Relaxed structures from a DFT study of interstitial H in amorphous In-Ga-Zn oxide (In:Ga:Zn = 1:1:4)

They can include metastable forms and reference structures, such as a clean host or a free molecule. Learned potentials proposed many of the starting structures, and made any amorphous part.

A periodic cell (Ga12HIn12O84Zn48, charge +1), relaxed in r2SCAN:
157
Lattice="12.4919 0 0 0 12.4919 0 0 0 12.4919" pbc="T T T"
Ga 2.501 2.003 0.138
O 3.067 4.686 0.138
Zn 0.59 7.016 0.057
Zn 5.438 10.903 0.197
O 1.898 0.287 0.271
O 6.465 4.385 0.305
O 9.628 5.864 0.282
O 5.791 0.337 0.383
In 7.439 6.246 0.36
O 5.431 7.481 0.38
Zn 3.793 6.563 0.453
O 11.301 0.932 0.841
O 8.502 2.132 0.872
O 9.639 8.965 0.916
O 8.508 11.764 1.013
Zn 11.627 9.562 1.351
Zn 2.755 11.311 1.363
Zn 0.368 0.21 1.616
Ga 7.346 3.32 1.6
O 3.289 2.429 1.777
O 0.851 10.796 1.821
In 9.651 0.785 2.046
Zn 4.999 1.153 1.954
Ga 3.102 4.248 1.955
Zn 10.172 5.258 2.04
O 0.264 6.752 1.98
Zn 5.601 8.346 2.115
O 5.692 10.28 2.055
O 7.335 7.314 2.154
O 3.8 5.971 2.372
Ga 8.899 8.272 2.46
Zn 7.463 11.101 2.482
O 6.001 2.633 2.64
O 8.336 4.483 2.625
O 3.628 12.423 2.733
O 0.727 1.462 3.147
O 9.801 6.856 3.117
O 1.743 4.437 3.183
In 1.913 6.673 3.192
O 10.722 11.867 3.153
O 11.589 9.184 3.267
Zn 0.153 3.289 3.489
Zn 11.596 7.237 3.544
O 2.162 8.748 3.451
O 8.395 9.694 3.529
Ga 0.791 9.938 3.479
O 11.042 4.316 3.553
Zn 4.941 11.299 3.613
Zn 2.651 1.415 3.664
Zn 7.672 5.965 3.693
O 9.043 1.706 3.836
O 6.637 12.327 3.77
O 5.104 8.248 4.038
Zn 9.286 3.555 4.144
Zn 10.167 10.349 4.141
Zn 12.074 0.242 4.173
Zn 4.766 6.337 4.179
Ga 5.718 3.28 4.35
O 6.067 5.049 4.49
O 3.921 2.887 4.689
Zn 6.863 8.904 4.723
Ga 7.705 0.877 4.828
Zn 3.449 8.898 4.91
O 0.632 11.105 4.855
O 2.942 6.298 4.992
O 7.761 7.294 5.038
Zn 2.452 4.259 5.125
O 3.941 10.805 5.232
O 6.855 2.39 5.505
O 0.472 3.684 5.529
O 11.775 6.98 5.482
O 2.249 1.044 5.661
O 11.659 0.79 5.942
O 9.202 4.61 5.856
In 11.303 4.958 5.876
Zn 2.236 11.611 5.876
O 8.721 0.027 6.149
O 10.404 9.948 6.063
O 6.788 10.194 6.099
Zn 3.866 1.81 6.358
Zn 0.672 1.94 6.394
O 2.522 8.477 6.549
Ga 10.966 8.229 6.618
Ga 5.239 10.969 6.568
Zn 11.901 11.196 6.626
In 7.958 6.348 6.764
Zn 8.538 10.67 6.779
O 5.046 0.279 6.92
Zn 8.003 3.3 6.931
Ga 2.796 6.659 6.888
Ga 10.129 0.879 6.986
O 2.821 4.704 7.012
O 9.623 7.39 7.519
O 1.194 11.225 7.53
O 6.827 4.793 7.647
O 9.893 2.519 7.745
Zn 4.808 4.595 7.866
O 4.392 6.617 7.855
O 11.972 4.961 7.997
O 4.421 2.604 8.123
Zn 1.338 4.242 8.12
O 12.024 8.588 8.121
O 4.567 10.153 8.085
Ga 5.813 1.328 8.248
O 7.469 1.909 8.214
In 1.555 9.229 8.208
O 10.953 12.182 8.18
O 0.694 2.212 8.372
O 7.082 7.529 8.436
Zn 5.266 8.332 8.378
Zn 11.439 3.164 8.703
O 1.717 6.989 8.659
O 8.351 10.376 8.69
Zn 0.622 0.186 8.796
Zn 3.907 11.673 8.974
In 12.111 6.718 9.231
In 8.896 8.4 9.329
Zn 2.932 2.393 9.524
O 5.606 0.048 9.637
O 2.603 0.384 9.57
In 7.041 5.691 9.636
Zn 9.892 11.52 9.598
In 8.689 2.366 9.834
O 2.366 4.333 9.777
In 3.358 6.34 9.882
Zn 7.181 11.395 9.894
O 8.625 4.472 10.1
O 5.098 5.109 10.136
O 10.282 7.069 10.213
O 4.414 8.223 10.186
O 1.516 9.909 10.215
O 8.642 0.272 10.533
O 10.719 2.891 10.506
O 12.422 12.153 10.625
O 10.076 9.947 10.733
Zn 12.08 10.085 10.838
O 6.853 2.345 11.026
Zn 10.235 5.033 11.046
O 7.583 7.278 11.037
Zn 1.957 11.741 11.089
Zn 5.271 1.119 11.209
O 12.326 5.699 11.17
Zn 6.009 8.465 11.259
Zn 2.952 9.024 11.283
O 3.829 2.336 11.362
Zn 1.325 4.505 11.412
In 11.86 1.495 11.492
O 6.879 10.224 11.478
H 6.911 3.132 11.605
Zn 4.773 4.057 11.723
O 2.396 7.207 11.764
O 0.946 2.748 12.034
Zn 10.339 7.676 12.06
O 12.111 8.68 12.224
Zn 8.799 10.327 12.222
O 3.542 10.6 12.222
Zn 7.737 0.687 12.294

A periodic cell (Ga12HIn12O84Zn48, charge +1), relaxed in HSE06:
157
Lattice="12.4919 0 0 0 12.4919 0 0 0 12.4919" pbc="T T T"
Ga 2.499 2.014 0.128
O 3.07 4.693 0.136
Zn 0.597 7.03 0.057
Zn 5.434 10.911 0.201
O 1.897 0.301 0.273
O 6.475 4.385 0.309
O 9.611 5.869 0.278
O 5.789 0.344 0.37
In 7.43 6.244 0.36
O 5.43 7.484 0.39
Zn 3.789 6.574 0.455
O 11.297 0.933 0.837
O 8.507 2.128 0.889
O 9.629 8.963 0.914
O 8.509 11.765 1.025
Zn 11.618 9.563 1.353
Zn 2.746 11.32 1.358
Zn 0.369 0.224 1.616
Ga 7.349 3.316 1.603
O 3.284 2.446 1.762
O 0.85 10.804 1.828
Zn 4.983 1.17 1.927
Ga 3.088 4.26 1.947
In 9.657 0.778 2.046
Zn 10.15 5.252 2.04
O 0.291 6.758 1.991
O 7.336 7.302 2.147
Zn 5.608 8.355 2.121
O 5.692 10.287 2.058
O 3.781 5.979 2.368
Ga 8.894 8.261 2.45
Zn 7.465 11.094 2.494
O 6.005 2.623 2.635
O 8.335 4.47 2.636
O 3.632 12.436 2.726
O 9.803 6.856 3.104
O 0.718 1.462 3.156
O 1.75 4.443 3.186
In 1.923 6.681 3.2
O 10.721 11.869 3.155
O 11.594 9.18 3.263
Zn 0.161 3.301 3.489
O 11.044 4.313 3.546
Zn 11.591 7.235 3.535
O 2.151 8.748 3.467
O 8.399 9.675 3.524
Ga 0.788 9.94 3.476
Zn 4.945 11.323 3.614
Zn 2.643 1.412 3.666
Zn 7.652 5.954 3.688
O 9.056 1.693 3.833
O 6.655 12.313 3.793
O 5.106 8.246 4.044
Zn 9.303 3.545 4.142
Zn 10.17 10.338 4.133
Zn 12.07 0.236 4.183
Zn 4.754 6.34 4.179
Ga 5.718 3.269 4.34
O 6.044 5.037 4.46
O 3.925 2.88 4.691
Zn 6.875 8.886 4.734
Ga 7.719 0.878 4.829
Zn 3.447 8.903 4.915
O 0.631 11.099 4.853
O 2.934 6.306 4.997
O 7.747 7.264 5.048
Zn 2.455 4.263 5.126
O 3.946 10.809 5.234
O 6.867 2.394 5.49
O 0.466 3.69 5.534
O 11.759 6.97 5.478
O 2.249 1.04 5.666
O 9.224 4.605 5.864
In 11.308 4.959 5.878
Zn 2.227 11.608 5.877
O 11.657 0.782 5.954
O 10.411 9.938 6.06
O 6.792 10.187 6.098
O 8.72 0.035 6.163
Zn 3.875 1.795 6.35
Zn 0.668 1.941 6.388
Ga 10.966 8.222 6.612
O 2.535 8.477 6.571
Ga 5.247 10.965 6.563
Zn 11.897 11.196 6.631
In 7.973 6.344 6.772
Zn 8.535 10.674 6.785
O 5.058 0.273 6.921
Zn 8.001 3.305 6.933
Ga 2.798 6.66 6.896
Ga 10.132 0.872 6.996
O 2.817 4.713 7.009
O 9.614 7.405 7.511
O 1.189 11.21 7.532
O 6.833 4.808 7.643
O 9.889 2.504 7.754
Zn 4.809 4.596 7.87
O 4.389 6.612 7.862
O 11.967 4.962 8.001
O 4.425 2.6 8.116
Zn 1.337 4.245 8.118
O 12.03 8.557 8.11
O 4.593 10.157 8.084
Ga 5.817 1.329 8.241
O 7.459 1.933 8.226
In 1.538 9.219 8.204
O 10.944 12.17 8.184
O 0.694 2.215 8.365
O 7.094 7.519 8.446
Zn 5.269 8.325 8.38
Zn 11.434 3.157 8.703
O 1.716 6.985 8.664
O 8.349 10.362 8.696
Zn 0.632 0.181 8.801
Zn 3.929 11.678 8.971
In 12.113 6.707 9.231
In 8.897 8.395 9.315
Zn 2.941 2.391 9.519
O 5.614 0.06 9.633
O 2.61 0.375 9.568
In 7.041 5.687 9.633
Zn 9.877 11.521 9.603
In 8.686 2.366 9.835
O 2.373 4.34 9.772
In 3.36 6.346 9.877
Zn 7.178 11.388 9.903
O 8.621 4.469 10.083
O 5.102 5.124 10.139
O 10.284 7.079 10.198
O 4.417 8.217 10.185
O 1.51 9.907 10.2
O 8.629 0.274 10.532
O 10.71 2.868 10.505
O 12.425 12.171 10.632
O 10.077 9.951 10.737
Zn 12.079 10.087 10.841
O 6.87 2.36 11.041
Zn 10.209 5.05 11.043
O 7.576 7.253 11.041
Zn 1.956 11.75 11.09
Zn 5.288 1.139 11.201
O 12.328 5.712 11.165
Zn 6.013 8.45 11.264
Zn 2.952 9.03 11.265
O 3.829 2.338 11.359
Zn 1.322 4.505 11.396
In 11.858 1.501 11.5
O 6.87 10.217 11.482
H 6.923 3.151 11.607
Zn 4.771 4.064 11.718
O 2.403 7.21 11.758
O 0.943 2.749 12.025
Zn 10.331 7.686 12.048
O 12.104 8.683 12.23
Zn 8.79 10.328 12.226
O 3.535 10.604 12.22
Zn 7.744 0.692 12.307

A periodic cell (Ga12In12O84Zn48), relaxed in r2SCAN:
156
Lattice="12.4919 0 0 0 12.4919 0 0 0 12.4919" pbc="T T T"
Ga 2.502 2.08 0.105
Zn 0.602 7.02 0.076
O 1.944 0.325 0.25
O 2.891 4.651 0.177
Zn 5.414 10.838 0.24
O 9.637 5.96 0.304
O 5.663 0.274 0.421
In 7.45 6.314 0.364
Zn 3.848 6.387 0.386
O 5.383 7.49 0.372
O 6.406 4.543 0.472
O 11.298 0.88 0.794
O 8.525 2.171 0.833
O 9.643 9.05 0.933
O 8.435 11.808 1.046
Zn 2.765 11.342 1.349
Zn 11.611 9.645 1.364
Zn 0.413 0.259 1.566
Ga 7.348 3.361 1.553
O 3.276 2.418 1.788
O 0.856 10.819 1.808
In 9.653 0.794 2.017
Zn 4.95 1.188 1.964
Ga 3.072 4.236 1.957
Zn 10.176 5.282 2.045
O 0.269 6.728 1.997
Zn 5.549 8.314 2.122
O 5.68 10.254 2.099
O 7.335 7.371 2.155
O 3.812 5.94 2.374
Ga 8.903 8.312 2.464
Zn 7.444 11.104 2.521
O 6.063 2.593 2.646
O 8.354 4.492 2.615
O 3.602 12.418 2.761
O 0.733 1.46 3.142
O 9.804 6.89 3.11
O 10.723 11.837 3.101
O 1.749 4.415 3.23
In 1.935 6.652 3.187
O 11.618 9.172 3.276
O 2.197 8.728 3.435
Ga 0.83 9.916 3.449
Zn 0.146 3.287 3.504
O 11.031 4.295 3.532
Zn 11.604 7.222 3.568
O 8.409 9.721 3.555
Zn 4.918 11.302 3.624
Zn 2.652 1.421 3.691
Zn 7.708 5.976 3.694
O 9.051 1.688 3.823
O 6.615 12.313 3.816
Zn 12.111 0.171 4.11
Zn 9.268 3.548 4.125
O 5.087 8.232 4.05
Zn 4.77 6.313 4.18
Zn 10.195 10.346 4.151
Ga 5.757 3.278 4.343
O 6.093 5.049 4.489
O 3.96 2.873 4.699
Zn 6.838 8.933 4.7
Ga 7.699 0.884 4.827
O 0.684 11.072 4.829
Zn 3.449 8.891 4.931
O 2.949 6.278 5.005
O 7.742 7.334 5.013
Zn 2.452 4.234 5.145
O 3.95 10.806 5.261
O 6.901 2.416 5.528
O 0.447 3.655 5.538
O 11.746 6.926 5.503
O 2.286 1.047 5.7
O 9.128 4.751 5.744
O 11.707 0.653 5.9
In 11.24 4.876 5.917
Zn 2.235 11.609 5.884
O 8.719 0.023 6.134
O 10.424 9.945 6.076
O 6.798 10.163 6.132
Zn 3.936 1.793 6.368
Zn 0.645 1.903 6.369
Ga 10.972 8.206 6.618
O 2.523 8.448 6.56
Ga 5.271 10.994 6.574
Zn 11.895 11.2 6.646
In 7.939 6.393 6.737
Zn 8.548 10.675 6.782
O 5.206 0.322 6.874
Ga 10.148 0.915 6.886
Zn 8.1 3.336 6.934
Ga 2.782 6.62 6.903
O 2.786 4.667 7.031
O 10.068 2.703 7.198
O 9.6 7.425 7.53
O 1.179 11.22 7.54
O 6.883 4.808 7.663
O 4.394 6.58 7.849
Zn 4.855 4.589 7.876
O 11.929 4.945 8.028
O 4.526 2.6 8.127
Zn 1.285 4.16 8.123
O 12.038 8.575 8.112
O 4.537 10.16 8.06
Ga 5.958 1.347 8.25
In 1.568 9.218 8.214
O 10.899 12.288 8.193
O 7.635 1.959 8.306
O 0.589 2.197 8.338
O 7.065 7.573 8.421
Zn 5.227 8.328 8.359
Zn 11.289 3.119 8.643
O 1.727 6.976 8.672
O 8.355 10.41 8.699
Zn 0.625 0.215 8.784
Zn 3.891 11.679 8.946
In 12.123 6.71 9.224
In 8.89 8.445 9.33
O 2.618 0.414 9.545
Zn 3.029 2.432 9.541
O 5.611 0.01 9.566
In 7.053 5.754 9.62
Zn 9.857 11.605 9.614
O 2.337 4.31 9.767
In 3.359 6.275 9.901
Zn 7.173 11.388 9.935
O 5.136 5.08 10.116
In 8.468 2.415 10.187
O 8.607 4.53 10.206
O 10.298 7.142 10.219
O 4.396 8.193 10.165
O 1.53 9.903 10.214
O 10.594 2.737 10.399
O 12.45 12.133 10.605
O 8.567 0.235 10.652
O 10.082 10.009 10.746
Zn 12.088 10.098 10.844
Zn 10.222 5.177 11.047
O 7.583 7.331 11.026
Zn 1.974 11.752 11.078
Zn 5.175 0.966 11.186
O 6.632 2.296 11.155
O 12.284 5.695 11.17
Zn 5.972 8.47 11.255
Zn 2.938 8.982 11.297
In 11.822 1.467 11.436
O 3.849 2.339 11.359
Zn 1.3 4.506 11.427
Zn 5.336 3.743 11.519
O 6.856 10.213 11.504
O 2.401 7.169 11.759
O 0.897 2.716 11.976
Zn 10.35 7.766 12.074
Zn 8.794 10.417 12.224
O 3.522 10.574 12.218
O 12.131 8.707 12.254
Zn 7.564 0.735 12.386

A periodic cell (Ga12In12O84Zn48), relaxed in HSE06:
156
Lattice="12.4919 0 0 0 12.4919 0 0 0 12.4919" pbc="T T T"
Ga 2.498 2.096 0.097
Zn 0.609 7.034 0.076
O 2.856 4.664 0.186
Zn 5.41 10.849 0.245
O 1.944 0.342 0.254
O 9.617 5.98 0.301
O 5.668 0.282 0.413
In 7.438 6.318 0.369
Zn 3.832 6.399 0.394
O 5.381 7.487 0.383
O 6.429 4.541 0.469
O 11.296 0.889 0.794
O 8.526 2.165 0.851
O 9.636 9.056 0.935
O 8.438 11.809 1.06
Zn 2.756 11.353 1.346
Zn 11.609 9.646 1.367
Zn 0.413 0.275 1.569
Ga 7.354 3.358 1.56
O 3.265 2.435 1.776
O 0.856 10.829 1.817
Zn 4.935 1.206 1.94
In 9.658 0.788 2.016
Ga 3.048 4.246 1.954
Zn 10.154 5.284 2.042
O 0.299 6.742 2.008
Zn 5.555 8.325 2.127
O 5.677 10.261 2.102
O 7.336 7.367 2.151
O 3.795 5.943 2.373
Ga 8.901 8.306 2.455
Zn 7.444 11.098 2.533
O 6.061 2.593 2.64
O 8.353 4.486 2.624
O 3.606 12.433 2.756
O 9.805 6.895 3.102
O 10.722 11.845 3.106
O 0.724 1.463 3.152
O 1.75 4.425 3.241
In 1.947 6.662 3.196
O 11.623 9.174 3.273
Ga 0.828 9.921 3.449
Zn 0.148 3.299 3.506
O 11.033 4.298 3.518
O 2.187 8.73 3.452
Zn 11.601 7.225 3.557
O 8.413 9.706 3.551
Zn 4.921 11.326 3.625
Zn 2.644 1.42 3.692
Zn 7.69 5.97 3.69
O 9.059 1.684 3.815
O 6.628 12.308 3.831
Zn 12.108 0.168 4.124
Zn 9.289 3.545 4.122
O 5.091 8.229 4.056
Zn 10.198 10.341 4.144
Zn 4.761 6.314 4.181
Ga 5.756 3.27 4.335
O 6.076 5.039 4.467
O 3.963 2.872 4.702
Zn 6.85 8.913 4.713
Ga 7.713 0.887 4.821
O 0.683 11.07 4.829
Zn 3.448 8.894 4.937
O 2.944 6.288 5.009
O 7.73 7.305 5.028
Zn 2.453 4.241 5.147
O 3.953 10.809 5.261
O 6.906 2.413 5.514
O 0.432 3.663 5.542
O 11.739 6.925 5.498
O 2.284 1.049 5.702
O 9.157 4.743 5.759
O 11.706 0.649 5.912
In 11.251 4.892 5.919
Zn 2.228 11.611 5.883
O 8.72 0.025 6.134
O 10.431 9.937 6.072
O 6.8 10.166 6.124
Zn 3.939 1.786 6.363
Zn 0.639 1.907 6.364
Ga 10.973 8.205 6.613
O 2.539 8.445 6.582
Ga 5.274 10.985 6.569
In 7.964 6.378 6.742
Zn 11.891 11.201 6.658
Zn 8.544 10.68 6.787
O 5.187 0.308 6.897
Ga 10.147 0.901 6.894
Zn 8.1 3.325 6.937
Ga 2.784 6.618 6.911
O 2.774 4.676 7.028
O 10.054 2.678 7.213
O 9.597 7.435 7.52
O 1.181 11.207 7.542
O 6.897 4.813 7.661
Zn 4.866 4.59 7.886
O 4.391 6.569 7.856
O 11.922 4.947 8.032
O 4.527 2.601 8.125
Zn 1.282 4.168 8.125
O 12.046 8.548 8.103
O 4.563 10.156 8.059
In 1.555 9.209 8.21
O 10.884 12.264 8.19
Ga 5.95 1.344 8.253
O 7.62 1.957 8.312
O 0.598 2.197 8.332
O 7.079 7.552 8.427
Zn 5.234 8.314 8.362
Zn 11.289 3.105 8.636
O 1.726 6.971 8.676
O 8.347 10.39 8.704
Zn 0.651 0.213 8.79
Zn 3.916 11.684 8.936
In 12.127 6.703 9.223
In 8.886 8.437 9.312
Zn 3.037 2.437 9.546
O 5.616 0.017 9.573
O 2.632 0.407 9.55
In 7.064 5.742 9.618
Zn 9.841 11.596 9.616
O 2.342 4.321 9.765
In 3.36 6.278 9.895
Zn 7.164 11.375 9.944
O 5.146 5.091 10.114
In 8.471 2.403 10.172
O 8.619 4.517 10.181
O 10.298 7.159 10.203
O 4.402 8.181 10.165
O 1.532 9.899 10.197
O 10.582 2.667 10.374
O 12.461 12.142 10.609
O 8.55 0.223 10.652
O 10.082 10.008 10.751
Zn 12.092 10.103 10.842
Zn 10.19 5.224 11.045
O 7.578 7.303 11.028
Zn 1.982 11.759 11.083
Zn 5.186 0.987 11.186
O 6.651 2.303 11.151
O 12.278 5.711 11.162
Zn 5.976 8.449 11.261
Zn 2.943 8.988 11.276
In 11.822 1.46 11.441
O 3.853 2.352 11.362
Zn 1.287 4.506 11.414
Zn 5.361 3.749 11.508
O 6.844 10.202 11.51
O 2.408 7.173 11.749
O 0.893 2.71 11.954
Zn 10.342 7.795 12.058
Zn 8.784 10.421 12.227
O 3.515 10.58 12.217
O 12.128 8.714 12.258
Zn 7.575 0.737 12.394

A periodic cell (Ga12HIn12O84Zn48, charge +1), relaxed in r2SCAN:
157
Lattice="12.4919 0 0 0 12.4919 0 0 0 12.4919" pbc="T T T"
Ga 2.505 2.026 0.103
O 2.906 4.698 0.144
Zn 0.569 7.04 0.113
O 1.923 0.291 0.259
O 9.643 6.006 0.304
Zn 5.436 10.875 0.255
O 5.667 0.321 0.421
O 6.409 4.555 0.436
In 7.442 6.338 0.445
Zn 3.852 6.439 0.433
O 5.394 7.518 0.413
O 11.294 0.872 0.796
O 8.479 2.175 0.883
O 9.651 9.053 0.942
O 8.406 11.792 1.038
Zn 11.61 9.673 1.379
Zn 2.789 11.341 1.359
Zn 0.395 0.224 1.577
Ga 7.34 3.417 1.587
O 3.278 2.41 1.77
O 0.884 10.793 1.809
Ga 3.07 4.221 1.916
In 9.644 0.749 1.994
Zn 4.991 1.235 1.989
Zn 10.189 5.288 2.02
O 0.24 6.687 2.011
O 5.69 10.278 2.115
O 7.342 7.386 2.236
Zn 5.608 8.354 2.161
O 3.816 5.92 2.363
Ga 8.914 8.301 2.45
Zn 7.463 11.093 2.553
O 6.012 2.723 2.688
O 8.355 4.535 2.652
O 3.631 12.439 2.753
O 10.771 11.785 3.039
O 0.733 1.448 3.139
O 1.78 4.4 3.215
In 1.91 6.623 3.197
O 9.785 6.883 3.192
O 11.654 9.135 3.284
O 2.245 8.698 3.407
Ga 0.869 9.887 3.447
Zn 0.193 3.288 3.487
O 11.079 4.275 3.453
Zn 11.615 7.194 3.591
O 8.444 9.696 3.589
Zn 4.932 11.329 3.636
Zn 2.644 1.403 3.675
O 9.082 1.585 3.818
O 6.627 12.332 3.813
Zn 9.371 3.419 4.012
Zn 4.765 6.301 4.038
Zn 12.104 0.16 4.102
Zn 8.191 5.912 4.12
O 5.175 8.207 4.121
Zn 10.25 10.333 4.145
Ga 5.779 3.352 4.418
O 6.109 5.156 4.725
Zn 6.957 8.892 4.72
O 3.99 2.92 4.766
O 0.703 11.071 4.806
Ga 7.696 0.886 4.855
Zn 3.492 8.887 4.918
O 2.952 6.235 4.979
Zn 2.503 4.241 5.184
O 3.967 10.801 5.259
O 7.842 7.331 5.416
O 6.94 2.448 5.522
O 11.743 6.889 5.518
O 0.515 3.697 5.574
O 9.13 4.653 5.552
O 2.309 1.032 5.671
O 11.715 0.691 5.887
In 11.203 4.827 5.937
Zn 2.243 11.591 5.872
O 10.491 9.979 6.068
O 8.735 0.045 6.162
O 6.809 10.126 6.168
Zn 3.976 1.718 6.347
Zn 0.684 1.907 6.358
O 2.401 8.471 6.465
In 6.495 6.385 6.579
Ga 11.084 8.252 6.593
Ga 5.287 10.988 6.573
Zn 11.91 11.253 6.629
H 8.855 7.534 6.667
O 5.329 0.321 6.806
Zn 8.557 10.701 6.791
Ga 10.157 0.972 6.89
Zn 8.121 3.44 6.891
Ga 2.855 6.691 6.851
O 2.934 4.753 7.128
O 10.13 2.776 7.19
O 4.631 6.897 7.371
O 9.542 7.63 7.394
O 1.175 11.237 7.532
O 6.673 4.68 7.73
O 11.967 4.969 8.03
Zn 1.324 4.204 8.072
Zn 4.7 4.367 8.087
O 12.094 8.527 8.124
O 4.453 10.212 8.054
Ga 6.002 1.326 8.241
O 4.441 2.423 8.184
In 1.615 9.249 8.202
O 10.906 12.345 8.205
O 7.665 1.996 8.254
O 0.661 2.212 8.337
Zn 5.208 8.46 8.443
O 7.006 7.561 8.455
Zn 11.35 3.132 8.662
O 1.868 6.996 8.66
O 8.352 10.421 8.703
Zn 0.586 0.209 8.79
Zn 3.877 11.722 8.988
In 12.192 6.706 9.241
In 8.832 8.441 9.308
O 5.623 0.002 9.559
O 2.555 0.379 9.591
Zn 2.892 2.365 9.566
In 7.071 5.736 9.611
Zn 9.868 11.607 9.617
O 2.285 4.301 9.785
O 5.066 5.096 10.031
Zn 7.181 11.39 9.953
In 8.482 2.416 10.145
O 8.635 4.528 10.146
In 3.264 6.245 10.067
O 10.291 7.149 10.141
O 4.372 8.129 10.183
O 1.526 9.886 10.214
O 10.608 2.726 10.386
O 12.41 12.11 10.609
O 8.568 0.246 10.655
O 10.058 9.989 10.745
Zn 12.074 10.092 10.844
Zn 10.189 5.23 11.033
O 7.571 7.293 11.049
O 6.623 2.335 11.083
Zn 1.935 11.718 11.1
Zn 5.184 0.993 11.168
O 12.294 5.727 11.174
O 3.83 2.341 11.346
Zn 5.972 8.447 11.271
Zn 2.942 9.008 11.316
In 11.806 1.451 11.441
Zn 5.316 3.758 11.497
Zn 1.254 4.474 11.463
O 6.842 10.198 11.501
O 2.38 7.219 11.834
O 0.902 2.683 11.981
Zn 10.331 7.814 12.011
Zn 8.781 10.41 12.224
O 3.55 10.586 12.218
O 12.112 8.72 12.26
Zn 7.561 0.766 12.38

A periodic cell (Ga12HIn12O84Zn48, charge +1), relaxed in HSE06:
157
Lattice="12.4919 0 0 0 12.4919 0 0 0 12.4919" pbc="T T T"
Ga 2.496 2.043 0.1
Zn 0.576 7.055 0.112
O 2.867 4.71 0.163
O 1.921 0.309 0.265
O 9.617 6.034 0.295
Zn 5.43 10.887 0.257
O 5.669 0.332 0.416
O 6.425 4.556 0.437
In 7.423 6.345 0.438
Zn 3.835 6.445 0.444
O 5.383 7.518 0.414
O 11.286 0.87 0.791
O 8.476 2.175 0.907
O 9.652 9.066 0.946
O 8.406 11.797 1.053
Zn 11.609 9.678 1.385
Zn 2.779 11.352 1.356
Zn 0.392 0.236 1.578
Ga 7.338 3.42 1.599
O 3.264 2.425 1.763
O 0.884 10.801 1.819
Ga 3.053 4.23 1.921
In 9.648 0.743 1.992
Zn 4.974 1.257 1.97
Zn 10.156 5.282 1.997
O 0.283 6.704 2.023
O 5.685 10.29 2.115
O 7.343 7.403 2.205
Zn 5.612 8.368 2.157
O 3.813 5.918 2.369
Ga 8.913 8.297 2.437
Zn 7.462 11.088 2.564
O 6.005 2.732 2.691
O 8.347 4.532 2.667
O 3.635 12.454 2.749
O 10.771 11.787 3.04
O 0.721 1.449 3.146
O 1.789 4.41 3.234
In 1.933 6.635 3.205
O 9.781 6.883 3.177
O 11.661 9.129 3.283
O 11.078 4.266 3.393
O 2.239 8.703 3.428
Ga 0.866 9.889 3.448
Zn 0.197 3.303 3.477
Zn 11.611 7.186 3.572
O 8.448 9.68 3.584
Zn 4.936 11.354 3.637
Zn 2.63 1.395 3.675
O 9.097 1.576 3.812
O 6.644 12.323 3.835
Zn 9.402 3.412 3.996
Zn 4.771 6.3 4.043
Zn 12.098 0.156 4.114
Zn 8.232 5.899 4.147
O 5.182 8.202 4.119
Zn 10.253 10.323 4.136
Ga 5.785 3.349 4.422
O 6.103 5.149 4.74
Zn 6.968 8.876 4.727
O 4.001 2.926 4.78
O 0.701 11.068 4.806
Ga 7.717 0.887 4.851
Zn 3.499 8.892 4.922
O 2.954 6.248 4.985
Zn 2.507 4.251 5.187
O 3.973 10.805 5.258
O 7.839 7.312 5.432
O 6.956 2.445 5.511
O 11.73 6.884 5.51
O 0.494 3.705 5.571
O 9.174 4.638 5.553
O 2.307 1.034 5.671
O 11.714 0.684 5.9
Zn 2.237 11.592 5.87
In 11.218 4.84 5.954
O 10.501 9.97 6.062
O 8.74 0.046 6.166
O 6.815 10.132 6.154
Zn 3.976 1.717 6.346
Zn 0.676 1.913 6.351
O 2.437 8.472 6.497
In 6.5 6.363 6.582
Ga 11.078 8.246 6.584
Ga 5.295 10.985 6.566
Zn 11.91 11.25 6.636
H 8.848 7.529 6.659
O 5.306 0.312 6.831
Zn 8.554 10.705 6.798
Ga 10.161 0.957 6.902
Zn 8.129 3.423 6.894
Ga 2.864 6.688 6.859
O 2.922 4.756 7.128
O 10.118 2.752 7.203
O 4.643 6.868 7.367
O 9.533 7.638 7.38
O 1.178 11.22 7.534
O 6.679 4.674 7.732
O 11.96 4.967 8.037
Zn 1.322 4.206 8.086
Zn 4.697 4.371 8.091
O 12.099 8.495 8.108
O 4.493 10.211 8.053
Ga 5.994 1.324 8.246
O 4.443 2.428 8.187
In 1.595 9.236 8.2
O 10.9 12.322 8.207
O 7.653 1.986 8.264
O 0.666 2.213 8.329
Zn 5.202 8.44 8.433
O 7.01 7.539 8.455
Zn 11.348 3.114 8.66
O 1.865 6.984 8.662
O 8.348 10.4 8.71
Zn 0.607 0.201 8.794
Zn 3.903 11.722 8.977
In 12.189 6.699 9.239
In 8.819 8.426 9.284
O 5.627 0.011 9.57
O 2.571 0.371 9.589
Zn 2.902 2.363 9.572
In 7.069 5.723 9.604
Zn 9.853 11.6 9.621
O 2.289 4.309 9.791
O 5.064 5.108 10.03
Zn 7.174 11.38 9.963
In 8.48 2.406 10.135
O 8.636 4.518 10.122
In 3.257 6.249 10.067
O 10.285 7.17 10.123
O 4.37 8.12 10.173
O 1.526 9.882 10.196
O 10.593 2.659 10.365
O 12.426 12.12 10.615
O 8.551 0.237 10.658
O 10.063 9.995 10.757
Zn 12.08 10.103 10.849
Zn 10.146 5.284 11.025
O 7.558 7.266 11.041
O 6.638 2.344 11.084
Zn 1.948 11.728 11.104
Zn 5.192 1.015 11.171
O 12.287 5.746 11.163
Zn 5.969 8.431 11.27
Zn 2.944 9.013 11.296
In 11.804 1.445 11.447
O 3.829 2.353 11.354
Zn 5.335 3.765 11.488
Zn 1.238 4.476 11.457
O 6.83 10.189 11.506
O 2.387 7.221 11.821
O 0.891 2.681 11.968
Zn 10.325 7.856 11.991
Zn 8.771 10.419 12.229
O 3.539 10.594 12.214
O 12.114 8.729 12.265
Zn 7.569 0.773 12.392
